Relaxed surfaces of VGe4Mo7Si12 (P4/mmm)

Miller indices refer to the conventional cell with roughly a = 3.2 Å, c = 31.7 Å. A slab's termination, or an adsorbate's site, needn't be the most stable one. Unless it was free, the lattice is the bulk crystal's, which may come from another functional.

A (001) slab (4 Ge, 7 Mo, 12 Si and 1 V atoms), relaxed in r2SCAN with the first 16 atoms held:
24
Lattice="3.2187 0 0 0 3.2187 0 0 0 44.8212" pbc="T T F"
Mo 1.609 1.609 12.749
Si 0 0 14.021
Si 1.609 1.609 15.34
Mo 0 0 16.643
Si 1.609 1.609 17.92
Si 0 0 19.256
Mo 1.609 1.609 20.546
Si 0 0 21.828
Si 1.609 1.609 23.163
Mo 0 0 24.448
Si 1.609 1.609 25.734
Si 0 0 27.069
Mo 1.609 1.609 28.35
Si 0 0 29.64
Si 1.609 1.609 30.976
Mo 0 0 32.253
Ge 1.609 1.609 7.316
V 0 0 8.604
Ge 1.609 1.609 9.872
Ge 0 0 11.362
Si 1.609 1.609 33.561
Si 0 0 34.88
Mo 1.609 1.609 36.11
Ge 0 0 37.499
